Relaxed structures: F-43m BeTe(111)A on P21/c BaO2H2(001)

8 cells of BeTe(111)A on 2 of BaO2H2(001), with [10-1] along [010]; the film is strained by −2.4% and −3.1% in the plane and +1.2% along its normal. The learned potential PET-MAD placed the film on the substrate, for up to three pairs of terminations. DFT then relaxed up to 6 Å on each side of the interface, with the rest of the substrate held and the rest of the film rigid, and the same atoms of each slab alone.

The interface (32 Ba, 56 Be, 64 H, 64 O and 56 Te atoms), relaxed in r2SCAN+rVV10:
272
Lattice="0 7.7902 0 -13.3965 0 0 0 0 53.76" pbc="T T F"
Ba -13.1 3.865 6.795
Ba -6.402 3.865 6.795
H -9.771 4.012 6.964
H -3.072 4.012 6.964
O -10.565 3.449 7.061
O -3.867 3.449 7.061
H -10.984 5.718 7.057
H -4.286 5.718 7.057
O -8.314 5.296 7.252
O -1.615 5.296 7.252
Ba -9.963 0.975 7.425
Ba -3.265 0.975 7.425
O -7.405 1.445 7.353
O -0.707 1.445 7.353
O -11.582 6.317 7.524
O -4.884 6.317 7.524
H -13.259 1.226 7.781
H -6.561 1.226 7.781
H -8.896 5.841 7.802
H -2.198 5.841 7.802
H -10.381 6.612 8.702
H -3.683 6.612 8.702
H -8.11 2.004 9.125
H -1.412 2.004 9.125
O -9.555 6.791 9.22
O -2.856 6.791 9.22
O -11.903 1.167 9.274
O -5.205 1.167 9.274
Ba -6.839 6.752 9.293
Ba -0.141 6.752 9.293
H -12.308 2.044 9.373
H -5.61 2.044 9.373
H -7.277 3.701 9.435
H -0.579 3.701 9.435
O -13.042 3.96 9.46
O -6.344 3.96 9.46
O -8.757 2.253 9.808
O -2.059 2.253 9.808
Ba -10.438 4.277 9.961
Ba -3.74 4.277 9.961
Ba -10.16 0.403 11.342
Ba -3.462 0.403 11.342
O -11.893 6.209 11.499
O -5.195 6.209 11.499
H -8.307 6.041 11.849
H -1.609 6.041 11.849
O -7.55 0.046 11.855
O -0.852 0.046 11.855
H -13.338 7.479 11.878
H -6.64 7.479 11.878
Ba -7.064 2.765 11.991
Ba -0.365 2.765 11.991
O -8.687 5.148 11.977
O -1.988 5.148 11.977
H -12.49 5.743 12.111
H -5.791 5.743 12.111
O -11.094 2.829 12.198
O -4.396 2.829 12.198
H -10.279 2.742 12.752
H -3.581 2.742 12.752
H -7.395 5.048 13.177
H -0.696 5.048 13.177
O -13.278 4.962 13.731
O -6.58 4.962 13.731
H -11.883 2.047 13.817
H -5.184 2.047 13.817
Ba -10.61 5.025 13.938
Ba -3.912 5.025 13.938
O -8.987 2.642 13.952
O -2.289 2.642 13.952
H -11.034 0.311 14.051
H -4.336 0.311 14.051
H -9.366 1.75 14.08
H -2.668 1.75 14.08
O -10.123 7.744 14.074
O -3.425 7.744 14.074
O -12.489 1.574 14.419
O -5.791 1.574 14.419
Ba -7.519 7.395 14.64
Ba -0.821 7.395 14.64
Ba -7.209 3.5 15.911
Ba -0.511 3.5 15.911
O -8.937 5.469 16.133
O -2.239 5.469 16.133
O -11.303 3.849 16.477
O -4.605 3.849 16.477
H -10.392 4.206 16.501
H -3.694 4.206 16.501
H -12.06 5.645 16.472
H -5.362 5.645 16.472
Ba -10.816 1.13 16.614
Ba -4.118 1.13 16.614
O -12.439 6.537 16.599
O -5.741 6.537 16.599
H -9.544 5.943 16.734
H -2.846 5.943 16.734
O -8.148 1.067 16.821
O -1.45 1.067 16.821
H -7.334 1.153 17.375
H -0.635 1.153 17.375
H -11.147 6.637 17.799
H -4.449 6.637 17.799
H -8.937 1.848 18.44
H -2.239 1.848 18.44
O -10.332 6.724 18.353
O -3.634 6.724 18.353
O -12.74 1.253 18.575
O -6.041 1.253 18.575
Ba -7.665 6.66 18.56
Ba -0.966 6.66 18.56
H -13.119 2.146 18.702
H -6.421 2.146 18.702
H -8.089 3.584 18.673
H -1.39 3.584 18.673
O -7.178 3.941 18.696
O -0.48 3.941 18.696
O -9.54 2.318 19.046
O -2.855 2.324 19.027
Ba -11.261 4.249 19.287
Ba -4.555 4.268 19.266
Ba -4.316 0.397 20.546
Ba -11.014 0.374 20.584
O -8.296 0.104 20.94
O -1.617 0.145 20.944
O -12.787 6.113 20.883
O -6.065 6.111 20.913
H -0.155 5.547 21.049
H -9.117 6.001 20.982
H -2.404 6.085 20.958
H -7.398 7.52 21.012
H -0.71 7.582 20.99
H -6.835 5.549 21.071
O -2.683 5.195 21.218
Ba -7.862 2.786 21.303
Ba -1.222 2.824 21.292
O -9.384 5.115 21.268
O -12.013 2.768 21.446
O -5.189 2.813 21.453
H -11.223 2.578 22.017
H -4.451 2.667 22.086
O -9.827 2.571 22.925
O -10.887 7.303 23.132
O -4.082 7.55 23.078
O -3.002 2.962 23.186
Ba -4.67 4.97 23.222
Ba -11.369 4.745 23.296
H -12.789 1.694 23.446
Ba -1.574 7.013 23.441
H -5.997 1.411 23.471
Ba -8.359 7.047 23.455
H -11.254 0.08 23.821
O -6.908 1.425 23.797
O -0.249 1.422 23.8
H -9.861 2.162 23.804
H -2.998 2.242 23.831
H -1.381 3.961 23.81
H -7.809 3.875 23.921
O -0.613 4.566 23.904
O -7.237 4.657 23.925
H -4.341 0.025 23.975
Be -6.933 1.215 25.373
Be -0.275 1.398 25.381
Be -0.443 4.705 25.496
Be -7.082 4.973 25.511
Te -5.856 6.958 26.141
Te -9.25 1.285 26.22
Be -3.561 3.087 26.171
Te -12.674 6.952 26.249
Te -2.532 1.047 26.262
Te -9.33 4.931 26.322
Be -10.323 7.024 26.26
Te -12.422 3.078 26.383
Te -5.885 3.081 26.45
Te -2.618 5.168 26.351
Be -5.938 6.957 28.612
Be -9.257 1.132 28.693
Be -2.552 1.124 28.718
Be -12.643 6.955 28.737
Be -12.616 3.069 28.752
Be -9.285 5.031 28.763
Be -2.58 5.034 28.778
Be -5.913 3.068 28.86
Te -11.499 1.111 29.584
Te -4.801 1.087 29.58
Te -8.174 3.074 29.608
Te -1.461 3.075 29.599
Te -11.518 5.024 29.614
Te -4.82 5.048 29.609
Te -8.146 6.978 29.571
Te -1.461 6.976 29.611
Be -11.507 1.125 32.031
Be -4.809 1.125 32.031
Be -8.158 3.073 32.031
Be -1.459 3.073 32.031
Be -11.507 5.021 32.031
Be -4.809 5.021 32.031
Be -8.158 6.968 32.031
Be -1.459 6.968 32.031
Te -7.046 1.127 32.886
Te -0.348 1.127 32.886
Te -10.395 3.074 32.886
Te -3.697 3.074 32.886
Te -7.046 5.022 32.886
Te -0.348 5.022 32.886
Te -10.395 6.969 32.886
Te -3.697 6.969 32.886
Be -7.041 1.125 35.33
Be -0.343 1.125 35.33
Be -10.39 3.073 35.33
Be -3.692 3.073 35.33
Be -7.041 5.021 35.33
Be -0.343 5.021 35.33
Be -10.39 6.968 35.33
Be -3.692 6.968 35.33
Te -9.279 1.127 36.185
Te -2.581 1.127 36.185
Te -12.628 3.074 36.185
Te -5.93 3.074 36.185
Te -9.279 5.022 36.185
Te -2.581 5.022 36.185
Te -12.628 6.969 36.185
Te -5.93 6.969 36.185
Be -9.274 1.125 38.629
Be -2.576 1.125 38.629
Be -12.623 3.073 38.629
Be -5.925 3.073 38.629
Be -9.274 5.021 38.629
Be -2.576 5.021 38.629
Be -12.623 6.968 38.629
Be -5.925 6.968 38.629
Te -11.512 1.127 39.484
Te -4.814 1.127 39.484
Te -8.163 3.074 39.484
Te -1.464 3.074 39.484
Te -11.512 5.022 39.484
Te -4.814 5.022 39.484
Te -8.163 6.969 39.484
Te -1.464 6.969 39.484
Be -11.507 1.125 41.928
Be -4.809 1.125 41.928
Be -8.158 3.073 41.928
Be -1.459 3.073 41.928
Be -11.507 5.021 41.928
Be -4.809 5.021 41.928
Be -8.158 6.968 41.928
Be -1.459 6.968 41.928
Te -0.351 1.127 42.616
Te -7.049 5.022 42.616
Te -7.053 1.127 42.818
Te -10.395 3.07 42.818
Te -3.696 3.078 42.819
Te -0.354 5.022 42.818
Te -10.395 6.973 42.819
Te -3.697 6.965 42.818
Be -0.358 1.129 44.898
Be -7.057 5.024 44.898
Be -7.191 1.128 45.301
Be -10.332 2.956 45.304
Be -3.632 3.195 45.303
Be -0.493 5.023 45.301
Be -3.634 6.851 45.304
Be -10.33 7.09 45.303
Te -2.558 1.128 46.135
Te -12.658 3.043 46.126
Te -5.959 3.109 46.126
Te -9.257 5.023 46.135
Te -5.959 6.938 46.126
Te -12.657 7.004 46.126
Te -9.29 1.13 46.363
Te -2.592 5.025 46.363
Be -0.354 1.127 46.971
Be -7.053 5.023 46.971

The strained slab of F-43m BeTe(111)A alone (56 Be and 56 Te atoms), relaxed in r2SCAN+rVV10:
112
Lattice="0 7.7902 0 -13.3965 0 0 0 0 34.56" pbc="T T F"
Be -7.114 0.996 6.876
Te -2.678 0.951 6.934
Be -0.415 1.215 6.876
Te -9.376 1.26 6.934
Te -12.461 3.053 6.939
Be -3.571 3.053 6.875
Te -9.376 4.846 6.934
Be -0.415 4.891 6.876
Be -7.114 5.11 6.876
Te -2.678 5.156 6.934
Be -10.27 6.948 6.874
Te -5.763 6.948 6.939
Te -5.935 3.053 7.009
Te -12.634 6.948 7.009
Be -9.293 1.109 9.4
Be -2.595 1.101 9.4
Be -12.636 3.052 9.403
Be -9.293 4.996 9.4
Be -2.595 5.004 9.4
Be -5.938 6.947 9.403
Be -5.941 3.052 9.511
Be -12.64 6.947 9.511
Te -11.522 1.115 10.301
Te -4.823 1.094 10.301
Te -8.19 3.052 10.3
Te -1.481 3.052 10.28
Te -11.522 4.989 10.301
Te -4.823 5.01 10.301
Te -8.179 6.947 10.28
Te -1.492 6.947 10.3
Be -11.533 1.103 12.729
Be -4.835 1.103 12.729
Be -8.184 3.05 12.729
Be -1.486 3.05 12.729
Be -11.533 4.998 12.729
Be -4.835 4.998 12.729
Be -8.184 6.946 12.729
Be -1.486 6.946 12.729
Te -7.073 1.104 13.584
Te -0.374 1.104 13.584
Te -10.422 3.052 13.584
Te -3.724 3.052 13.584
Te -7.073 4.999 13.584
Te -0.374 4.999 13.584
Te -10.422 6.947 13.584
Te -3.724 6.947 13.584
Be -7.068 1.103 16.028
Be -0.369 1.103 16.028
Be -10.417 3.05 16.028
Be -3.719 3.05 16.028
Be -7.068 4.998 16.028
Be -0.369 4.998 16.028
Be -10.417 6.946 16.028
Be -3.719 6.946 16.028
Te -9.305 1.104 16.883
Te -2.607 1.104 16.883
Te -12.655 3.052 16.883
Te -5.956 3.052 16.883
Te -9.305 4.999 16.883
Te -2.607 4.999 16.883
Te -12.655 6.947 16.883
Te -5.956 6.947 16.883
Be -9.3 1.103 19.327
Be -2.602 1.103 19.327
Be -12.65 3.05 19.327
Be -5.951 3.05 19.327
Be -9.3 4.998 19.327
Be -2.602 4.998 19.327
Be -12.65 6.946 19.327
Be -5.951 6.946 19.327
Te -11.538 1.104 20.182
Te -4.84 1.104 20.182
Te -8.189 3.052 20.182
Te -1.491 3.052 20.182
Te -11.538 4.999 20.182
Te -4.84 4.999 20.182
Te -8.189 6.947 20.182
Te -1.491 6.947 20.182
Be -11.533 1.103 22.626
Be -4.835 1.103 22.626
Be -8.184 3.05 22.626
Be -1.486 3.05 22.626
Be -11.533 4.998 22.626
Be -4.835 4.998 22.626
Be -8.184 6.946 22.626
Be -1.486 6.946 22.626
Te -0.377 1.105 23.314
Te -7.076 5 23.314
Te -7.079 1.104 23.516
Te -10.422 3.048 23.516
Te -3.723 3.055 23.517
Te -0.381 4.999 23.516
Te -3.724 6.943 23.516
Te -10.421 6.95 23.517
Be -0.385 1.106 25.596
Be -7.083 5.002 25.596
Be -7.218 1.106 25.999
Be -10.359 2.934 26.002
Be -3.658 3.173 26.001
Be -0.519 5.001 25.999
Be -3.66 6.829 26.002
Be -10.357 7.068 26.001
Te -2.585 1.106 26.833
Te -12.684 3.02 26.824
Te -5.986 3.087 26.824
Te -9.283 5.001 26.833
Te -5.986 6.915 26.824
Te -12.684 6.982 26.824
Te -9.316 1.108 27.061
Te -2.618 5.003 27.061
Be -0.381 1.105 27.669
Be -7.079 5 27.669

The interface (32 Ba, 56 Be, 64 H, 64 O and 56 Te atoms), relaxed in r2SCAN+rVV10:
272
Lattice="0 7.7902 0 -13.3965 0 0 0 0 56" pbc="T T F"
Ba -13.1 3.865 6.871
Ba -6.402 3.865 6.871
H -9.771 4.012 7.04
H -3.072 4.012 7.04
O -10.565 3.449 7.137
O -3.867 3.449 7.137
H -10.984 5.718 7.133
H -4.286 5.718 7.133
O -8.314 5.296 7.328
O -1.615 5.296 7.328
O -7.405 1.445 7.429
O -0.707 1.445 7.429
Ba -9.963 0.975 7.501
Ba -3.265 0.975 7.501
O -11.582 6.317 7.6
O -4.884 6.317 7.6
H -13.259 1.226 7.858
H -6.561 1.226 7.858
H -8.896 5.841 7.878
H -2.198 5.841 7.878
H -10.381 6.612 8.778
H -3.683 6.612 8.778
H -8.11 2.004 9.201
H -1.412 2.004 9.201
O -9.555 6.791 9.297
O -2.856 6.791 9.297
O -11.903 1.167 9.35
O -5.205 1.167 9.35
H -12.308 2.044 9.449
H -5.61 2.044 9.449
Ba -6.839 6.752 9.369
Ba -0.141 6.752 9.369
H -7.277 3.701 9.511
H -0.579 3.701 9.511
O -13.042 3.96 9.537
O -6.344 3.96 9.537
O -8.757 2.253 9.884
O -2.059 2.253 9.884
Ba -10.438 4.277 10.037
Ba -3.74 4.277 10.037
Ba -10.16 0.403 11.419
Ba -3.462 0.403 11.419
O -11.893 6.209 11.575
O -5.195 6.209 11.575
O -7.55 0.046 11.931
O -0.852 0.046 11.931
H -8.307 6.041 11.925
H -1.609 6.041 11.925
H -13.338 7.479 11.954
H -6.64 7.479 11.954
Ba -7.064 2.765 12.067
Ba -0.365 2.765 12.067
O -8.687 5.148 12.053
O -1.988 5.148 12.053
H -12.49 5.743 12.188
H -5.791 5.743 12.188
O -11.094 2.829 12.274
O -4.396 2.829 12.274
H -10.279 2.742 12.828
H -3.581 2.742 12.828
H -7.395 5.048 13.252
H -0.696 5.048 13.252
O -13.278 4.962 13.807
O -6.58 4.962 13.807
H -11.883 2.047 13.893
H -5.184 2.047 13.893
O -8.987 2.642 14.028
O -2.289 2.642 14.028
Ba -10.61 5.025 14.014
Ba -3.912 5.025 14.014
H -11.034 0.311 14.127
H -4.336 0.311 14.127
O -10.123 7.744 14.15
O -3.425 7.744 14.15
H -9.366 1.75 14.156
H -2.668 1.75 14.156
O -12.489 1.574 14.495
O -5.791 1.574 14.495
Ba -7.519 7.395 14.717
Ba -0.821 7.395 14.717
Ba -7.209 3.5 15.987
Ba -0.511 3.5 15.987
O -8.937 5.469 16.209
O -2.239 5.469 16.209
H -12.06 5.645 16.548
H -5.362 5.645 16.548
O -11.303 3.849 16.554
O -4.605 3.849 16.554
H -10.392 4.206 16.577
H -3.694 4.206 16.577
Ba -10.816 1.13 16.69
Ba -4.118 1.13 16.69
O -12.439 6.537 16.675
O -5.741 6.537 16.675
H -9.544 5.943 16.81
H -2.846 5.943 16.81
O -8.148 1.067 16.897
O -1.45 1.067 16.897
H -7.334 1.153 17.451
H -0.635 1.153 17.451
H -11.147 6.637 17.875
H -4.449 6.637 17.875
O -10.332 6.724 18.429
O -3.634 6.724 18.429
H -8.937 1.848 18.516
H -2.239 1.848 18.516
Ba -7.665 6.66 18.636
Ba -0.966 6.66 18.636
O -12.74 1.253 18.651
O -6.041 1.253 18.651
H -8.089 3.584 18.749
H -1.39 3.584 18.749
H -13.119 2.146 18.779
H -6.421 2.146 18.779
O -7.178 3.941 18.773
O -0.48 3.941 18.773
O -9.532 2.324 19.122
O -2.835 2.304 19.136
Ba -11.263 4.304 19.28
Ba -4.552 4.297 19.282
Ba -10.996 0.382 20.658
Ba -4.296 0.386 20.674
O -12.666 6.13 20.821
O -5.904 6.064 20.84
O -8.421 0.02 21.113
O -1.664 0.034 21.147
H -9.078 5.959 21.243
H -2.4 5.952 21.228
H -0.741 7.522 21.174
H -7.461 0.015 21.252
Ba -1.162 2.848 21.345
Ba -7.885 2.887 21.298
O -9.49 5.083 21.342
O -2.802 5.074 21.342
O -11.804 2.91 21.423
O -5.155 2.94 21.421
H -13.308 5.848 21.5
H -6.638 5.98 21.468
H -10.976 2.736 21.931
H -4.328 2.728 21.928
H -5.809 1.771 22.561
O -6.323 0.993 22.841
H -12.48 1.953 22.814
H -1.471 5.129 22.751
H -8.172 5.092 22.884
O -3.121 2.321 23.058
O -9.749 2.439 23.167
Ba -11.436 4.906 23.174
Ba -4.767 4.901 23.166
O -0.621 5.265 23.205
O -13.058 1.358 23.316
O -7.352 5.284 23.369
H -11.637 0.152 23.547
H -3.709 1.718 23.535
O -10.819 7.409 23.451
H -4.93 0.02 23.598
H -10.377 1.814 23.556
O -4.093 7.323 23.745
Ba -8.317 7.728 23.8
Ba -1.583 7.725 23.801
Te -5.834 1.584 26.264
Te -12.449 6.789 26.359
Be -11.267 0.156 28.102
Be -4.612 0.561 28.053
Be -7.308 2.089 28.08
Be -0.607 6.382 28.143
Be -10.949 4.142 28.677
Be -4.235 4.39 28.739
Te -9.787 2.13 28.81
Te -3.088 6.398 28.822
Be -0.944 2.338 28.955
Be -7.631 6.169 28.96
Te -3.237 2.323 29.185
Te -6.521 4.165 29.21
Te -13.221 4.329 29.247
Te -9.923 6.18 29.216
Te -6.511 0.308 29.483
Te -13.205 0.415 29.479
Be -9.845 2.284 31.516
Be -3.147 6.233 31.523
Be -3.154 2.308 31.671
Be -13.211 4.253 31.699
Be -6.513 4.258 31.681
Be -9.849 6.205 31.685
Be -13.207 0.373 31.819
Be -6.508 0.353 31.821
Te -8.742 0.362 32.529
Te -2.043 0.362 32.529
Te -12.091 2.309 32.529
Te -5.393 2.309 32.529
Te -8.742 4.257 32.529
Te -2.043 4.257 32.529
Te -12.091 6.205 32.529
Te -5.393 6.205 32.529
Be -8.737 0.361 34.973
Be -2.038 0.361 34.973
Be -12.086 2.308 34.973
Be -5.388 2.308 34.973
Be -8.737 4.256 34.973
Be -2.038 4.256 34.973
Be -12.086 6.203 34.973
Be -5.388 6.203 34.973
Te -10.975 0.362 35.828
Te -4.276 0.362 35.828
Te -7.625 2.309 35.828
Te -0.927 2.309 35.828
Te -10.975 4.257 35.828
Te -4.276 4.257 35.828
Te -7.625 6.205 35.828
Te -0.927 6.205 35.828
Be -10.97 0.361 38.272
Be -4.271 0.361 38.272
Be -7.62 2.308 38.272
Be -0.922 2.308 38.272
Be -10.97 4.256 38.272
Be -4.271 4.256 38.272
Be -7.62 6.203 38.272
Be -0.922 6.203 38.272
Te -13.207 0.362 39.127
Te -6.509 0.362 39.127
Te -9.858 2.309 39.127
Te -3.16 2.309 39.127
Te -13.207 4.257 39.127
Te -6.509 4.257 39.127
Te -9.858 6.205 39.127
Te -3.16 6.205 39.127
Be -13.202 0.361 41.571
Be -6.504 0.361 41.571
Be -9.853 2.308 41.571
Be -3.155 2.308 41.571
Be -13.202 4.256 41.571
Be -6.504 4.256 41.571
Be -9.853 6.203 41.571
Be -3.155 6.203 41.571
Te -8.742 0.362 42.426
Te -2.043 0.362 42.426
Te -12.091 2.309 42.426
Te -5.393 2.309 42.426
Te -8.742 4.257 42.426
Te -2.043 4.257 42.426
Te -12.091 6.205 42.426
Te -5.393 6.205 42.426
Be -8.763 0.366 44.866
Be -2.046 0.365 44.851
Be -12.084 2.299 44.865
Be -5.382 2.33 44.865
Be -8.745 4.261 44.851
Be -2.064 4.261 44.866
Be -12.081 6.225 44.865
Be -5.385 6.194 44.865
Te -10.984 0.369 45.705
Te -4.298 0.367 45.718
Te -7.625 2.304 45.714
Te -0.928 2.325 45.716
Te -10.996 4.262 45.718
Te -4.286 4.264 45.705
Te -7.627 6.22 45.716
Te -0.927 6.199 45.714
Be -10.988 0.369 48.128
Be -3.8 0.367 48.073
Be -1.188 1.885 48.068
Be -7.885 2.745 48.064
Be -10.498 4.262 48.073
Be -4.289 4.264 48.128
Be -7.886 5.781 48.068
Be -1.187 6.64 48.064
Te -13.187 0.368 49.169
Te -9.896 2.282 49.169
Te -3.2 2.351 49.167
Te -6.489 4.264 49.169
Te -9.898 6.246 49.167
Te -3.198 6.177 49.169

The strained slab of F-43m BeTe(111)A alone (56 Be and 56 Te atoms), relaxed in r2SCAN+rVV10:
112
Lattice="0 7.7902 0 -13.3965 0 0 0 0 36" pbc="T T F"
Te -5.867 1.442 6.549
Te -12.565 7.088 6.549
Be -11.304 0.203 8.355
Be -4.606 0.537 8.355
Be -7.291 2.037 8.358
Be -0.593 6.494 8.357
Te -9.764 2.114 9.125
Be -10.916 4.118 9.064
Be -4.217 4.412 9.063
Te -3.066 6.416 9.125
Be -0.926 2.359 9.223
Be -7.624 6.171 9.222
Te -3.225 2.334 9.455
Te -6.513 4.158 9.46
Te -13.212 4.373 9.461
Te -9.923 6.195 9.456
Te -6.496 0.297 9.794
Te -13.194 0.442 9.794
Be -9.841 2.284 11.796
Be -3.142 6.242 11.796
Be -3.153 2.314 11.938
Be -13.211 4.266 11.941
Be -6.513 4.261 11.941
Be -9.851 6.213 11.939
Be -13.205 0.377 12.118
Be -6.506 0.359 12.118
Te -8.74 0.368 12.803
Te -2.042 0.368 12.803
Te -12.09 2.316 12.803
Te -5.391 2.316 12.803
Te -8.74 4.263 12.803
Te -2.042 4.263 12.803
Te -12.09 6.211 12.803
Te -5.391 6.211 12.803
Be -8.735 0.367 15.246
Be -2.037 0.367 15.246
Be -12.085 2.314 15.246
Be -5.386 2.314 15.246
Be -8.735 4.262 15.246
Be -2.037 4.262 15.246
Be -12.085 6.21 15.246
Be -5.386 6.21 15.246
Te -10.973 0.368 16.101
Te -4.275 0.368 16.101
Te -7.624 2.316 16.101
Te -0.926 2.316 16.101
Te -10.973 4.263 16.101
Te -4.275 4.263 16.101
Te -7.624 6.211 16.101
Te -0.926 6.211 16.101
Be -10.968 0.367 18.545
Be -4.27 0.367 18.545
Be -7.619 2.314 18.545
Be -0.921 2.314 18.545
Be -10.968 4.262 18.545
Be -4.27 4.262 18.545
Be -7.619 6.21 18.545
Be -0.921 6.21 18.545
Te -13.206 0.368 19.4
Te -6.508 0.368 19.4
Te -9.857 2.316 19.4
Te -3.159 2.316 19.4
Te -13.206 4.263 19.4
Te -6.508 4.263 19.4
Te -9.857 6.211 19.4
Te -3.159 6.211 19.4
Be -13.201 0.367 21.844
Be -6.503 0.367 21.844
Be -9.852 2.314 21.844
Be -3.154 2.314 21.844
Be -13.201 4.262 21.844
Be -6.503 4.262 21.844
Be -9.852 6.21 21.844
Be -3.154 6.21 21.844
Te -8.74 0.368 22.699
Te -2.042 0.368 22.699
Te -12.09 2.316 22.699
Te -5.391 2.316 22.699
Te -8.74 4.263 22.699
Te -2.042 4.263 22.699
Te -12.09 6.211 22.699
Te -5.391 6.211 22.699
Be -8.761 0.372 25.139
Be -2.045 0.372 25.124
Be -12.082 2.305 25.138
Be -5.381 2.336 25.138
Be -8.743 4.267 25.124
Be -2.063 4.267 25.139
Be -12.079 6.231 25.138
Be -5.384 6.2 25.138
Te -10.983 0.375 25.978
Te -4.297 0.373 25.991
Te -7.623 2.31 25.987
Te -0.927 2.331 25.989
Te -10.995 4.268 25.991
Te -4.284 4.27 25.978
Te -7.625 6.226 25.989
Te -0.925 6.205 25.987
Be -3.798 0.373 28.346
Be -1.187 1.892 28.341
Be -7.884 2.751 28.337
Be -10.497 4.269 28.346
Be -7.885 5.787 28.341
Be -1.185 6.646 28.337
Be -10.986 0.375 28.401
Be -4.288 4.27 28.401
Te -13.185 0.375 29.442
Te -9.895 2.288 29.442
Te -3.198 2.357 29.44
Te -6.487 4.27 29.442
Te -3.196 6.183 29.442
Te -9.896 6.252 29.44
